Relaxed structures from a DFT study of Si on C's site near the interface of SiO2 on 4H-SiC(11-20)

They can include metastable forms and reference structures, such as a clean host or a free molecule. Learned potentials proposed many of the starting structures, and made any amorphous part.

A periodic cell (C159H8O114Si213, charge +1, net moment 1 μB), relaxed in HSE06:
494
Lattice="10.6618 10.0772 0 -10.6618 10.0772 0 0.455 0.5969 26.1351" pbc="T T T"
Si 0.877 9.978 0.188
C 8.116 12.189 0.54
C -4.256 9.511 0.624
C 6.444 9.517 0.63
Si -7.854 10.221 0.628
Si 3.038 10.28 0.555
C -7.825 12.146 0.595
C -2.546 12.159 0.57
C 2.943 12.213 0.609
Si 4.594 5.169 0.74
C -6.111 7.079 0.667
C 4.584 7.053 0.671
C -0.612 7.214 0.722
Si -4.324 7.616 0.682
Si 6.371 7.613 0.677
Si 8.142 10.285 0.734
Si 4.585 15.279 0.74
Si 1.034 2.623 0.776
C 0.943 4.526 0.79
C -4.32 4.594 0.841
Si -0.738 5.323 0.815
Si 1.186 7.584 0.829
C -9.575 9.511 0.758
Si -2.559 10.253 0.758
Si 1.122 12.731 0.838
Si -4.323 12.788 0.799
Si 6.349 12.803 0.789
C 0.953 14.598 0.782
C -4.303 14.657 0.835
Si -0.73 15.429 0.806
C -0.601 17.294 0.756
Si 1.182 17.748 0.906
Si 0.139 0.168 2.236
Si -1.631 2.721 2.154
C -3.39 7.105 2.234
C 7.285 7.107 2.236
Si 3.74 7.711 2.241
Si -1.62 7.767 2.249
C -6.988 9.614 2.205
C 3.708 9.617 2.184
C 9.031 9.657 2.246
Si -5.218 10.221 2.181
Si 5.492 10.224 2.187
Si -6.961 12.739 2.198
Si -1.642 12.818 2.166
Si 3.753 12.773 2.226
C 0.13 2.053 2.269
C 3.694 4.548 2.252
C -1.63 4.614 2.291
Si -3.407 5.222 2.33
Si 1.923 5.155 2.295
Si -6.938 7.713 2.261
C -1.705 9.648 2.292
Si 0.028 10.294 2.298
C -5.198 12.109 2.276
C 5.495 12.113 2.282
C 0.129 12.175 2.287
C 3.704 14.646 2.262
C -1.625 14.701 2.284
Si 1.93 15.244 2.316
Si -3.402 15.302 2.327
Si -1.602 17.848 2.25
C 1.99 7.05 2.351
C 1.99 17.108 2.386
C -4.324 9.616 3.748
C 1.027 9.615 3.747
C 6.375 9.613 3.741
Si 2.806 10.255 3.731
C -7.863 12.136 3.748
C 2.806 12.146 3.741
C -2.525 12.166 3.737
C 8.149 12.164 3.734
Si 1.02 2.68 3.802
C -4.303 4.574 3.83
C 1.026 4.566 3.821
Si -0.743 5.212 3.822
Si 4.585 5.2 3.793
C -6.043 7.105 3.785
C -0.739 7.114 3.781
C 4.617 7.102 3.772
Si -4.28 7.734 3.782
Si 1.038 7.724 3.814
Si 6.39 7.73 3.776
C -9.627 9.609 3.773
Si -7.858 10.244 3.76
Si -2.567 10.272 3.804
Si 8.144 10.271 3.775
Si -4.309 12.761 3.799
Si 1.027 12.777 3.826
Si 6.373 12.761 3.805
C 1.028 14.649 3.835
C -4.306 14.651 3.823
Si -0.743 15.295 3.824
Si 4.592 15.288 3.804
C -0.737 17.193 3.795
Si 1.043 17.798 3.839
Si 0.14 0.17 5.317
C 0.137 2.061 5.33
Si -1.634 2.694 5.304
C -1.634 4.582 5.34
C 3.693 4.577 5.321
Si 1.921 5.207 5.344
C -3.4 7.107 5.317
C 1.927 7.105 5.335
C 7.261 7.104 5.316
Si -6.957 7.729 5.32
Si -1.632 7.736 5.324
Si 3.705 7.728 5.306
C -6.976 9.616 5.302
C -1.647 9.627 5.314
C 3.689 9.618 5.277
C 9.023 9.626 5.309
Si -5.207 10.247 5.303
Si 0.134 10.249 5.316
Si 5.47 10.246 5.291
C -5.196 12.139 5.324
C 0.134 12.138 5.333
C 5.472 12.138 5.323
Si -6.974 12.763 5.301
Si -1.641 12.774 5.306
Si 3.696 12.764 5.304
C -1.637 14.659 5.339
C 3.696 14.654 5.326
Si -3.413 15.287 5.347
Si -1.631 17.813 5.327
Si -3.409 5.211 5.35
Si 1.924 15.289 5.356
C 1.931 17.18 5.358
C -6.069 7.103 6.845
C 4.589 7.105 6.837
Si 6.364 7.73 6.847
C -4.308 9.619 6.837
C 1.026 9.618 6.845
C 6.354 9.618 6.832
Si -7.864 10.249 6.845
Si 2.803 10.248 6.832
Si 8.131 10.252 6.846
C -7.863 12.142 6.836
C -2.533 12.146 6.843
C 2.8 12.141 6.833
C 8.131 12.146 6.84
Si 1.024 2.69 6.868
C -4.302 4.578 6.872
C 1.03 4.579 6.872
Si -0.744 5.212 6.87
Si 4.584 5.209 6.859
C -0.74 7.108 6.853
Si -4.296 7.731 6.851
Si 1.035 7.729 6.866
C -9.639 9.619 6.855
Si -2.533 10.252 6.854
Si -4.31 12.767 6.863
Si 1.024 12.767 6.873
Si 6.356 12.766 6.863
C -4.304 14.655 6.87
C 1.028 14.654 6.877
Si -0.745 15.29 6.871
Si 4.587 15.286 6.864
C -0.741 17.185 6.858
Si 1.034 17.808 6.878
C 0.129 2.069 8.404
Si -1.645 2.693 8.389
C -1.636 4.581 8.394
C 3.694 4.577 8.39
Si -3.41 5.211 8.402
Si 1.921 5.21 8.406
C -3.404 7.106 8.38
C 1.925 7.106 8.394
C 7.254 7.106 8.379
Si -6.962 7.728 8.378
Si -1.631 7.732 8.39
Si 3.699 7.727 8.374
C -6.975 9.616 8.377
C -1.643 9.62 8.383
C 3.688 9.616 8.369
C 9.016 9.621 8.381
Si -5.2 10.249 8.381
Si 5.463 10.248 8.377
Si 0.132 10.251 8.391
Si 10.791 10.253 8.393
C -5.201 12.143 8.394
C 0.129 12.144 8.406
C 5.462 12.142 8.393
Si -6.977 12.766 8.378
Si -1.646 12.77 8.39
Si 3.686 12.765 8.378
C -1.637 14.658 8.394
C 3.694 14.653 8.391
Si -3.412 15.289 8.401
Si 1.92 15.287 8.41
C 1.925 17.182 8.401
Si -1.634 17.81 8.391
C -4.299 4.578 9.934
C 1.032 4.58 9.941
Si -0.741 5.212 9.925
Si 4.588 5.207 9.926
C -6.065 7.1 9.896
C -0.734 7.106 9.918
C 4.595 7.101 9.895
Si -4.292 7.73 9.913
Si 1.036 7.732 9.93
Si 6.368 7.73 9.913
C -9.648 9.625 9.928
C -4.313 9.62 9.915
C 1.016 9.624 9.926
C 6.347 9.62 9.914
Si -7.871 10.246 9.916
Si -2.537 10.25 9.919
Si 2.793 10.245 9.913
Si 8.123 10.251 9.917
C -7.873 12.138 9.9
C -2.541 12.145 9.923
C 2.789 12.137 9.899
C 8.121 12.145 9.922
Si -4.316 12.767 9.938
Si 6.346 12.767 9.939
C -4.3 14.656 9.933
C 1.031 14.656 9.942
Si -0.743 15.289 9.925
Si 4.588 15.284 9.927
C -0.736 17.184 9.918
Si 1.034 17.81 9.932
Si 1.015 2.693 9.95
Si 1.015 12.769 9.952
C -3.377 7.107 11.436
C 7.282 7.107 11.436
Si -6.957 7.716 11.422
Si 3.706 7.716 11.425
C -6.984 9.606 11.448
C -1.653 9.625 11.45
C 3.679 9.605 11.447
C 9.007 9.625 11.448
Si -5.22 10.255 11.449
Si -6.993 12.761 11.431
Si 3.669 12.759 11.431
C 0.11 2.084 11.505
Si -1.659 2.694 11.461
C -1.626 4.582 11.452
C 3.698 4.566 11.457
Si -3.403 5.21 11.464
Si 1.932 5.213 11.476
C 1.932 7.107 11.455
Si -1.608 7.738 11.456
Si 0.121 10.261 11.47
Si 5.442 10.255 11.45
Si 10.781 10.262 11.469
C -5.217 12.146 11.475
C 5.445 12.146 11.476
C 0.111 12.159 11.508
Si -1.659 12.771 11.462
C 3.697 14.641 11.456
C -1.627 14.658 11.452
Si -3.403 15.288 11.463
Si 1.931 15.29 11.475
C 1.931 17.183 11.454
Si -1.611 17.816 11.456
C -6.011 7.038 12.886
C 4.652 7.039 12.892
Si -4.278 7.743 12.943
Si 6.385 7.743 12.946
C -7.93 12.116 12.904
C 2.733 12.114 12.904
C -4.284 4.573 13.013
C 1.081 4.626 13.045
Si -0.712 5.235 12.966
Si 4.599 5.162 13.001
C -0.706 7.117 12.997
Si 1.075 7.747 13.007
C -4.358 9.633 12.976
C 0.999 9.623 13.001
C 6.304 9.633 12.98
Si -7.9 10.237 12.98
Si -2.579 10.23 12.98
Si 2.765 10.235 12.982
Si 8.083 10.23 12.98
C -2.578 12.127 12.991
C 8.084 12.128 12.99
Si -4.332 12.767 13.03
Si 6.329 12.767 13.033
C -4.283 14.65 13.013
C 1.08 14.701 13.043
Si 4.598 15.238 12.998
Si -0.712 15.311 12.965
C -0.707 17.193 12.994
Si 1.072 17.825 13.002
C 0.997 19.701 12.999
Si 1.016 2.728 13.055
Si 1.016 12.803 13.058
Si -1.684 2.735 14.437
Si -6.811 7.689 14.376
Si 3.861 7.688 14.39
Si -7.094 12.676 14.425
Si 3.568 12.676 14.425
Si -1.684 12.811 14.439
C -1.629 4.616 14.472
Si -3.382 5.305 14.492
C -3.404 7.165 14.489
C 2.079 7.213 14.527
C 7.263 7.164 14.49
Si -1.644 7.706 14.519
C -6.953 9.53 14.472
C 3.715 9.53 14.479
C -1.676 9.561 14.459
C 8.987 9.561 14.457
Si 0.033 10.221 14.502
Si 10.695 10.223 14.499
C -1.627 14.691 14.472
Si -3.378 15.382 14.49
C 2.072 17.289 14.517
Si -1.64 17.782 14.517
C 0.062 2.045 14.581
C 3.723 4.502 14.582
Si 1.993 5.333 14.591
Si -5.223 10.228 14.561
Si 5.444 10.227 14.569
C -5.307 12.124 14.553
C 0.061 12.119 14.587
C 5.355 12.125 14.558
C 3.721 14.579 14.575
Si 1.991 15.409 14.586
H -2.169 9.939 15.362
H 8.495 9.937 15.361
H -7.785 12.163 15.624
H 2.874 12.166 15.623
O -5.917 7.27 15.709
O 4.761 7.274 15.725
O 0.959 5.072 15.816
O -0.969 6.929 15.843
O -7.607 9.483 15.78
O -4.471 9.473 15.812
O 3.057 9.487 15.785
O 6.201 9.472 15.82
O -5.184 12.771 15.848
O -4.235 15.092 15.85
O 0.961 15.142 15.813
O -0.962 17.003 15.839
O 0.559 19.548 15.848
O -4.243 5.018 15.851
Si -0.647 5.323 15.903
Si -4.387 7.829 15.944
O 0.56 9.469 15.851
O 5.471 12.777 15.853
Si -0.644 15.396 15.903
Si 1.781 18.491 15.942
O 0.345 2.447 15.964
Si 6.297 7.827 15.957
Si 1.786 8.417 15.953
O -2.199 12.421 15.964
O 8.467 12.421 15.962
O 0.341 12.515 15.973
Si -5.673 14.356 15.978
Si 4.979 14.362 15.976
Si -0.958 2.818 16.927
Si -0.964 12.891 16.933
O -1.053 4.433 17.207
O -1.05 14.508 17.209
O 1.654 17.693 17.328
O 4.358 4.58 17.421
O -3.78 7.499 17.409
O 6.95 7.496 17.409
O 1.665 7.637 17.351
O 4.324 14.673 17.408
O -0.929 2.084 18.329
O -0.951 12.158 18.34
Si -3.589 8.123 18.894
Si 7.163 8.114 18.9
Si 1.696 17.842 18.929
Si 1.692 7.791 18.953
O -2.133 8.838 18.982
O 8.588 8.892 18.976
Si -6.122 14.319 18.979
Si 4.501 14.338 18.967
O 5.834 9.009 19.139
O -4.878 9.08 19.138
O -7.394 7.994 19.234
O 3.261 8.037 19.269
O -6.581 12.815 19.266
O 3.932 12.882 19.278
O 6.067 14.354 19.329
O 0.603 18.963 19.345
O 0.558 8.882 19.355
O -4.57 14.44 19.388
O 3.739 10.428 19.631
O -7.069 10.391 19.674
O 1.365 6.466 19.83
O 1.347 16.504 19.787
Si -1.329 2.117 19.887
O 3.66 5.23 19.875
Si -6.318 9.006 19.866
Si 4.397 9.005 19.866
Si -1.366 12.17 19.894
O 3.699 15.374 19.886
Si -0.9 9.173 19.993
Si -0.841 19.288 19.997
O -3.623 7.046 20.085
O 7.231 7.069 20.122
O -2.91 12.549 20.1
O 7.774 12.525 20.084
O 1.729 2.093 20.244
Si -7.363 11.829 20.248
Si 3.295 11.802 20.257
O 1.699 12.014 20.279
O -1.041 10.707 20.44
O 9.704 10.746 20.444
Si 6.861 13.739 20.593
Si -3.783 13.785 20.638
O -0.515 3.206 20.751
Si 2.427 5.702 20.791
O -0.515 13.225 20.773
Si 2.408 15.761 20.767
Si 0.972 3.017 21.327
O -2.984 4.863 21.277
Si 0.98 13.021 21.308
O -2.894 14.938 21.319
O -1.03 8.369 21.384
O -6.103 8.618 21.421
O 4.61 8.645 21.426
O 1.716 14.449 21.402
O -0.945 18.504 21.398
O 1.673 4.458 21.471
Si -3.646 6.309 21.515
Si -3.463 16.423 21.562
O 5.831 13.259 21.716
O -6.932 11.893 21.802
O 3.722 11.852 21.816
O -4.814 13.319 21.768
O 3.035 6.611 21.992
O 2.912 16.695 21.999
O -5.157 6.261 22.1
O 5.673 6.336 22.112
Si -6.341 7.333 22.371
Si 4.432 7.341 22.361
O -2.792 7.025 22.668
Si -5.654 12.305 22.671
Si 5.016 12.274 22.665
O -2.554 17.086 22.725
O 1.015 2.312 22.797
Si -1.824 8.29 22.773
O 1.029 12.338 22.799
Si -1.673 18.434 22.826
O -4.771 11.013 23.01
O 5.908 11.004 23.043
O -2.682 9.591 23.162
O 7.998 9.579 23.166
O -6.3 7.846 23.904
O 4.462 7.819 23.902
Si -3.492 10.74 23.944
O 8.11 12.11 23.942
O -0.772 8.012 23.967
Si 7.221 10.753 23.951
O -2.565 12.073 23.985
O -6.11 12.993 24.047
O 4.552 13.016 24.019
O -0.53 18.349 23.979
O -0.601 3.784 24.082
Si 0.873 3.134 24.177
Si 0.92 13.105 24.19
O -0.541 13.728 24.263
O 2.238 4.018 24.37
O 2.224 14.027 24.442
O -3.056 4.556 24.466
O -3.012 14.603 24.471
Si -1.996 3.305 24.77
Si -2.014 13.328 24.832
O 0.874 9.73 24.997
Si 3.653 3.66 25.139
Si 3.709 13.772 25.144
Si -0.468 8.821 25.302
Si -6.708 8.331 25.379
Si 4.045 8.302 25.367
O -4.183 10.459 25.407
O 6.539 10.52 25.427
Si -0.348 19.046 25.417
Si -2.889 5.783 25.537
O -3.207 7.404 25.498
O 7.471 7.392 25.489
O 4.06 9.941 25.452
O -6.791 9.968 25.491
O 4.336 15.217 25.53
Si -2.865 15.851 25.531
O 0.98 20.017 25.55
O 0.777 2.444 25.645
O 4.336 5.081 25.559
O -1.472 10.064 25.603
O 9.17 10.108 25.55
O -1.282 5.633 25.72
O 2.531 7.726 25.669
O 0.945 12.273 25.677
O -1.257 15.717 25.701
O 2.471 17.804 25.727
H -4.619 12.95 25.754
H 6.018 12.973 25.763
H 1.913 5.511 26.043
H 1.937 15.61 26.059

A periodic cell (C159H8O114Si213), relaxed in HSE06:
494
Lattice="10.6618 10.0772 0 -10.6618 10.0772 0 0.455 0.5969 26.1351" pbc="T T T"
Si 0.967 9.715 0.341
Si 3.04 10.317 0.538
C 8.114 12.186 0.544
C -4.259 9.516 0.63
C 6.441 9.517 0.636
Si -7.856 10.219 0.632
C -7.827 12.14 0.598
C -2.54 12.166 0.556
C 2.946 12.241 0.586
Si 4.59 5.169 0.746
C -6.107 7.085 0.669
C 4.58 7.051 0.676
C -0.619 7.17 0.714
Si -4.317 7.618 0.682
Si 6.361 7.614 0.68
Si -2.551 10.252 0.747
Si 8.137 10.284 0.738
Si 4.584 15.284 0.74
Si 1.032 2.619 0.781
C 0.939 4.509 0.8
C -4.324 4.59 0.845
Si -0.745 5.313 0.809
Si 1.205 7.571 0.835
C -9.577 9.508 0.761
Si 1.094 12.709 0.808
Si -4.316 12.788 0.794
Si 6.344 12.8 0.792
C 0.954 14.601 0.796
C -4.306 14.657 0.842
Si -0.726 15.424 0.81
C -0.603 17.292 0.758
Si 1.181 17.744 0.908
Si 0.136 0.164 2.238
Si -1.634 2.718 2.157
C -3.386 7.105 2.235
C 7.282 7.108 2.239
Si 3.725 7.71 2.239
Si -1.603 7.761 2.228
C -6.989 9.614 2.208
C 3.708 9.624 2.182
C 9.028 9.654 2.25
Si -5.217 10.221 2.179
Si 5.484 10.223 2.19
Si -6.957 12.733 2.198
Si -1.638 12.82 2.161
Si 3.744 12.778 2.209
C 0.127 2.045 2.274
C 3.695 4.536 2.257
C -1.633 4.605 2.296
Si 1.922 5.141 2.305
Si -3.406 5.221 2.329
Si -6.936 7.715 2.262
C -1.698 9.648 2.284
Si 0.039 10.319 2.296
C -5.194 12.106 2.275
C 5.49 12.113 2.284
C 0.123 12.192 2.299
C -1.63 14.705 2.289
C 3.703 14.652 2.263
Si 1.926 15.243 2.312
Si -3.404 15.303 2.329
Si -1.605 17.845 2.251
C 1.995 7.007 2.369
C 1.991 17.11 2.389
C -4.323 9.615 3.749
C 6.374 9.612 3.745
Si 2.803 10.257 3.724
C -2.526 12.165 3.736
C 2.804 12.15 3.737
C 8.146 12.16 3.738
Si 1.017 2.673 3.805
C -4.304 4.574 3.832
C 1.021 4.552 3.831
Si -0.743 5.209 3.819
Si 4.582 5.2 3.791
C -6.042 7.106 3.788
C -0.738 7.11 3.78
C 4.616 7.102 3.774
Si -4.276 7.734 3.778
Si 1.041 7.72 3.805
Si 6.386 7.729 3.776
C -9.628 9.607 3.777
C 1.028 9.616 3.757
Si -7.859 10.242 3.76
Si -2.562 10.269 3.792
Si 8.141 10.269 3.776
C -7.864 12.132 3.75
Si -4.308 12.76 3.796
Si 1.023 12.781 3.82
Si 6.369 12.761 3.803
C -4.308 14.65 3.827
C 1.029 14.654 3.84
Si -0.743 15.294 3.823
Si 4.591 15.288 3.801
C -0.737 17.193 3.798
Si 1.044 17.797 3.839
Si 0.138 0.167 5.319
C 0.134 2.056 5.335
Si -1.636 2.693 5.303
C -1.636 4.58 5.342
C 3.691 4.575 5.323
Si -3.409 5.21 5.348
Si 1.918 5.206 5.343
C -3.399 7.106 5.317
C 1.925 7.103 5.339
C 7.26 7.103 5.318
Si -6.955 7.728 5.318
Si -1.629 7.734 5.316
Si 3.702 7.728 5.302
C -6.975 9.615 5.304
C -1.646 9.626 5.312
C 3.689 9.619 5.277
C 9.022 9.623 5.313
Si -5.205 10.245 5.299
Si 0.138 10.246 5.313
Si 5.467 10.245 5.29
C -5.197 12.138 5.325
C 0.134 12.138 5.336
C 5.47 12.138 5.324
Si -6.974 12.762 5.299
Si -1.64 12.771 5.302
Si 3.693 12.764 5.296
C -1.637 14.658 5.341
C 3.696 14.654 5.327
Si -3.413 15.285 5.346
Si -1.632 17.811 5.326
Si 1.924 15.289 5.355
C 1.932 17.181 5.361
C -6.068 7.102 6.847
C 4.588 7.104 6.838
Si -4.295 7.73 6.848
Si 6.362 7.729 6.846
C -4.308 9.618 6.837
C 1.025 9.617 6.85
C 6.354 9.617 6.834
Si -7.864 10.247 6.843
Si 2.802 10.247 6.829
Si -2.531 10.251 6.849
Si 8.13 10.251 6.846
C -7.864 12.141 6.838
C -2.533 12.145 6.843
C 2.799 12.141 6.832
C 8.13 12.144 6.843
Si 1.022 2.688 6.867
C -4.302 4.577 6.874
C 1.028 4.577 6.875
Si -0.744 5.212 6.867
Si 4.583 5.209 6.856
C -0.74 7.108 6.853
Si 1.035 7.729 6.864
C -9.638 9.617 6.858
Si -4.31 12.765 6.86
Si 1.023 12.765 6.87
Si 6.354 12.765 6.861
C -4.305 14.654 6.872
C 1.028 14.654 6.879
Si -0.745 15.288 6.869
Si 4.587 15.285 6.861
C -0.741 17.184 6.86
Si 1.034 17.807 6.877
C 0.128 2.068 8.407
Si -1.646 2.692 8.387
C -1.636 4.58 8.395
C 3.694 4.577 8.391
Si -3.41 5.211 8.4
Si 1.92 5.21 8.405
C -3.404 7.105 8.381
C 1.924 7.105 8.396
C 7.254 7.105 8.38
Si -6.962 7.727 8.377
Si -1.631 7.731 8.386
Si 3.699 7.727 8.372
C -6.974 9.615 8.378
C -1.644 9.62 8.383
C 3.687 9.615 8.37
C 9.015 9.62 8.382
Si -5.199 10.248 8.378
Si 5.462 10.247 8.376
Si 0.132 10.25 8.389
Si 10.791 10.252 8.392
C -5.201 12.142 8.395
C 0.129 12.144 8.407
C 5.461 12.142 8.395
Si -6.978 12.765 8.376
Si -1.646 12.769 8.387
Si 3.684 12.764 8.374
C -1.638 14.657 8.395
C 3.694 14.652 8.392
Si -3.412 15.288 8.399
Si 1.92 15.286 8.409
C 1.926 17.182 8.403
Si -1.634 17.808 8.389
Si 1.015 2.692 9.949
C -4.299 4.578 9.934
C 1.032 4.58 9.942
Si -0.742 5.211 9.923
Si 4.587 5.207 9.925
C -6.065 7.099 9.896
C -0.734 7.106 9.918
C 4.594 7.1 9.896
Si -4.292 7.729 9.911
Si 1.036 7.732 9.928
Si 6.368 7.73 9.911
C -9.648 9.624 9.929
C -4.313 9.619 9.915
C 1.016 9.623 9.928
C 6.347 9.619 9.915
Si -7.87 10.245 9.914
Si -2.537 10.249 9.917
Si 2.793 10.244 9.911
Si 8.123 10.25 9.916
C -7.874 12.138 9.901
C -2.541 12.144 9.924
C 2.788 12.136 9.899
C 8.12 12.145 9.923
Si -4.316 12.767 9.936
Si 6.345 12.766 9.937
C -4.3 14.655 9.934
C 1.031 14.655 9.943
Si -0.743 15.288 9.923
Si 4.588 15.283 9.925
C -0.736 17.183 9.919
Si 1.034 17.809 9.93
Si 1.015 12.768 9.95
C -3.377 7.106 11.436
C 7.282 7.107 11.437
Si -6.956 7.715 11.42
Si 3.706 7.715 11.424
C -6.983 9.606 11.448
C -1.653 9.624 11.45
C 3.679 9.605 11.448
C 9.007 9.625 11.448
Si -5.219 10.254 11.447
Si 5.442 10.254 11.449
Si -6.993 12.76 11.429
Si 3.668 12.759 11.429
C 0.11 2.084 11.506
Si -1.659 2.694 11.46
C -1.626 4.582 11.453
C 3.698 4.565 11.458
Si -3.403 5.21 11.462
Si 1.932 5.213 11.475
C 1.932 7.106 11.457
Si -1.608 7.738 11.454
Si 0.121 10.26 11.469
Si 10.781 10.262 11.468
C -5.217 12.146 11.475
C 5.444 12.146 11.476
C 0.111 12.159 11.508
Si -1.659 12.77 11.46
C 3.697 14.641 11.456
C -1.627 14.658 11.452
Si -3.403 15.287 11.462
Si 1.931 15.289 11.474
C 1.932 17.183 11.454
Si -1.61 17.815 11.454
C -6.01 7.038 12.886
C 4.652 7.039 12.893
Si -4.278 7.742 12.941
Si 6.385 7.743 12.945
C -7.93 12.115 12.904
C 2.733 12.113 12.904
C -4.284 4.573 13.013
C 1.081 4.626 13.045
Si -0.712 5.234 12.965
Si 4.599 5.161 13
C -0.706 7.116 12.998
Si 1.076 7.747 13.007
C -4.357 9.633 12.976
C 0.999 9.622 13.002
C 6.304 9.633 12.979
Si -7.9 10.236 12.978
Si -2.579 10.23 12.979
Si 2.765 10.234 12.981
Si 8.082 10.23 12.979
C -2.578 12.127 12.991
C 8.083 12.127 12.991
Si -4.332 12.767 13.029
Si 6.329 12.767 13.031
C -4.283 14.65 13.013
C 1.08 14.7 13.043
Si 4.598 15.238 12.996
Si -0.712 15.31 12.964
C -0.707 17.193 12.994
Si 1.072 17.824 13.001
C 0.997 19.701 12.998
Si 1.016 2.728 13.054
Si 1.016 12.803 13.057
Si -1.684 2.736 14.436
Si -6.81 7.688 14.375
Si 3.862 7.688 14.39
Si -7.094 12.676 14.424
Si 3.568 12.676 14.423
Si -1.684 12.811 14.438
C -1.629 4.616 14.472
Si -3.382 5.305 14.491
C -3.404 7.165 14.488
C 2.079 7.213 14.528
C 7.263 7.164 14.489
Si -1.644 7.706 14.518
C -6.952 9.53 14.471
C 3.715 9.529 14.478
C -1.676 9.561 14.459
C 8.987 9.561 14.457
Si 0.034 10.221 14.501
Si 10.695 10.224 14.497
C -1.626 14.691 14.471
Si -3.377 15.382 14.489
C 2.073 17.289 14.516
Si -1.639 17.782 14.516
C 0.061 2.045 14.58
C 3.724 4.502 14.582
Si 1.993 5.333 14.59
Si -5.223 10.227 14.559
Si 5.444 10.227 14.568
C -5.307 12.124 14.552
C 0.061 12.119 14.587
C 5.355 12.124 14.557
C 3.722 14.579 14.574
Si 1.991 15.409 14.585
H -2.169 9.938 15.362
H 8.495 9.937 15.361
H -7.783 12.164 15.624
H 2.875 12.167 15.623
O -5.917 7.271 15.709
O 4.763 7.275 15.725
O -4.243 5.017 15.849
O 0.959 5.072 15.815
O -0.969 6.929 15.842
O -7.607 9.483 15.779
O -4.471 9.473 15.811
O 3.057 9.487 15.785
O 6.202 9.472 15.819
O -5.184 12.771 15.848
O -4.233 15.091 15.848
O 0.962 15.142 15.813
O -0.962 17.003 15.838
O 0.56 19.55 15.846
Si -0.647 5.323 15.902
Si -4.386 7.828 15.944
O 0.56 9.469 15.851
O 5.471 12.776 15.852
Si -0.644 15.396 15.902
Si 1.781 18.493 15.941
O 0.346 2.447 15.963
Si 6.299 7.828 15.958
Si 1.786 8.417 15.954
O -2.198 12.422 15.964
O 8.468 12.421 15.963
O 0.341 12.516 15.973
Si -5.672 14.356 15.978
Si 4.978 14.362 15.976
Si -0.957 2.818 16.928
Si -0.964 12.891 16.935
O -1.053 4.434 17.206
O -1.05 14.508 17.207
O 1.649 17.697 17.327
O 4.362 4.585 17.42
O -3.776 7.497 17.406
O 6.955 7.497 17.407
O 1.666 7.638 17.352
O 4.321 14.673 17.404
O -0.925 2.087 18.33
O -0.95 12.159 18.339
Si -3.586 8.122 18.893
Si 7.166 8.114 18.902
Si 1.693 17.854 18.927
Si 1.689 7.804 18.955
O -2.132 8.84 18.978
O 8.587 8.898 18.977
Si -6.121 14.335 18.982
Si 4.495 14.35 18.968
O 5.835 9.004 19.137
O -4.875 9.078 19.131
O -7.398 8.018 19.224
O 3.253 8.072 19.268
O 0.551 8.892 19.347
O -6.602 12.841 19.276
O 3.886 12.916 19.293
O 6.064 14.34 19.317
O 0.599 18.972 19.343
O -4.568 14.439 19.387
O 3.777 10.459 19.632
O -7.043 10.409 19.662
O 1.369 6.478 19.832
O 1.351 16.515 19.782
Si -1.325 2.125 19.89
O 3.673 5.267 19.864
Si -6.313 9.015 19.863
Si 4.402 9.021 19.871
Si -1.36 12.178 19.898
O 3.719 15.419 19.872
Si -0.904 9.178 19.996
Si -0.844 19.294 20.001
O -3.622 7.044 20.081
O 7.238 7.066 20.118
O 7.779 12.532 20.081
O -2.906 12.556 20.097
O 1.726 2.075 20.252
Si -7.36 11.835 20.255
Si 3.287 11.812 20.273
O 1.687 11.988 20.302
O -1.048 10.711 20.44
O 9.703 10.752 20.445
Si 6.857 13.74 20.591
Si -3.782 13.786 20.642
O -0.506 3.213 20.748
Si 2.436 5.714 20.79
O -0.507 13.233 20.767
Si 2.419 15.771 20.757
Si 0.98 3.016 21.329
O -2.989 4.866 21.27
Si 0.984 13.022 21.322
O -2.896 14.941 21.322
O -1.03 8.369 21.38
O -6.104 8.623 21.416
O 4.61 8.652 21.427
O 1.737 14.446 21.359
O -0.948 18.512 21.401
O 1.695 4.452 21.451
Si -3.643 6.314 21.517
Si -3.464 16.426 21.564
O 5.825 13.26 21.707
O -6.927 11.887 21.806
O 3.719 11.861 21.827
O -4.817 13.316 21.766
O 3.035 6.619 21.993
O 2.913 16.704 21.993
O -5.155 6.271 22.1
O 5.669 6.342 22.102
Si -6.34 7.341 22.372
Si 4.433 7.351 22.37
O -2.782 7.026 22.665
Si -5.648 12.301 22.679
Si 5.011 12.289 22.677
O -2.558 17.093 22.722
O 1.021 2.315 22.797
Si -1.814 8.294 22.78
O 1.037 12.383 22.817
Si -1.678 18.441 22.832
O -4.762 11.013 23.016
O 5.905 11.019 23.049
O -2.685 9.591 23.151
O 7.99 9.585 23.167
O 4.473 7.824 23.905
O -6.302 7.858 23.901
O 8.112 12.11 23.947
O -0.758 8.014 23.963
Si -3.48 10.74 23.954
Si 7.215 10.759 23.959
O -2.565 12.08 23.984
O -6.113 12.992 24.048
O 4.558 13.049 24.019
O -0.534 18.355 23.981
O -0.604 3.773 24.071
Si 0.872 3.133 24.182
Si 0.903 13.186 24.2
O -0.58 13.799 24.157
O 2.238 4.014 24.371
O 2.237 14.108 24.386
O -3.07 4.55 24.46
O -3.034 14.615 24.474
Si -1.998 3.31 24.775
Si -2.002 13.351 24.807
O 0.835 9.799 25.009
Si 3.652 3.658 25.145
Si 3.689 13.813 25.127
Si -0.451 8.828 25.304
Si -6.706 8.332 25.384
Si 4.018 8.288 25.373
O 4.052 9.931 25.449
O -4.188 10.461 25.41
O 6.536 10.523 25.433
Si -0.351 19.046 25.423
Si -2.895 5.771 25.539
O -3.208 7.392 25.499
O 7.471 7.395 25.494
O -6.794 9.969 25.493
O 4.344 15.248 25.52
Si -2.871 15.852 25.539
O 0.774 2.441 25.647
O 4.341 5.073 25.564
O -1.527 10.017 25.595
O 9.167 10.107 25.554
O 0.977 20.017 25.553
O -1.294 5.575 25.723
O 2.544 7.626 25.663
O 0.877 12.44 25.665
O -1.263 15.713 25.71
O 2.473 17.806 25.729
H -4.626 12.952 25.758
H 6.019 12.968 25.764
H 1.913 5.505 26.061
H 1.932 15.614 26.069
